Relaxed crystal structures

Ca3Ni2O6 (I4/mmm), relaxed in r2SCAN:
{"group": "I4/mmm", "cell": {"a": 3.676, "c": 18.921}, "sites": [["Ca", "2a", 0, 0, 0], ["Ca", "4e", 0, 0, 0.1817], ["Ni", "4e", 0, 0, 0.4011], ["O", "4e", 0, 0, 0.3009], ["O", "8g", 0, 0.5, 0.0824]]}

Mg3Ni2O4(O2) (C2/m), relaxed in r2SCAN:
{"group": "C2/m", "cell": {"a": 16.03, "b": 3.017, "c": 4.378, "beta": 102.91}, "sites": [["Mg", "2a", 0, 0, 0], ["Mg", "4i", 0.1969, 0, 0.2072], ["Ni", "4i", 0.3808, 0, 0.3634], ["O", "4i", 0.0411, 0, 0.6146], ["O", "4i", 0.2089, 0, 0.7162], ["O", "4i", 0.3968, 0, 0.8628]]}

Mg3Ni2O4(O2) (C2/m), relaxed in r2SCAN:
{"group": "C2/m", "cell": {"a": 5.224, "b": 8.652, "c": 5.037, "beta": 113.67}, "sites": [["Ni", "4g", 0, 0.1685, 0], ["Mg", "2c", 0, 0, 0.5], ["Mg", "4h", 0, 0.6592, 0.5], ["O", "4i", 0.2113, 0, 0.2496], ["O", "8j", 0.2445, 0.3181, 0.2455]]}
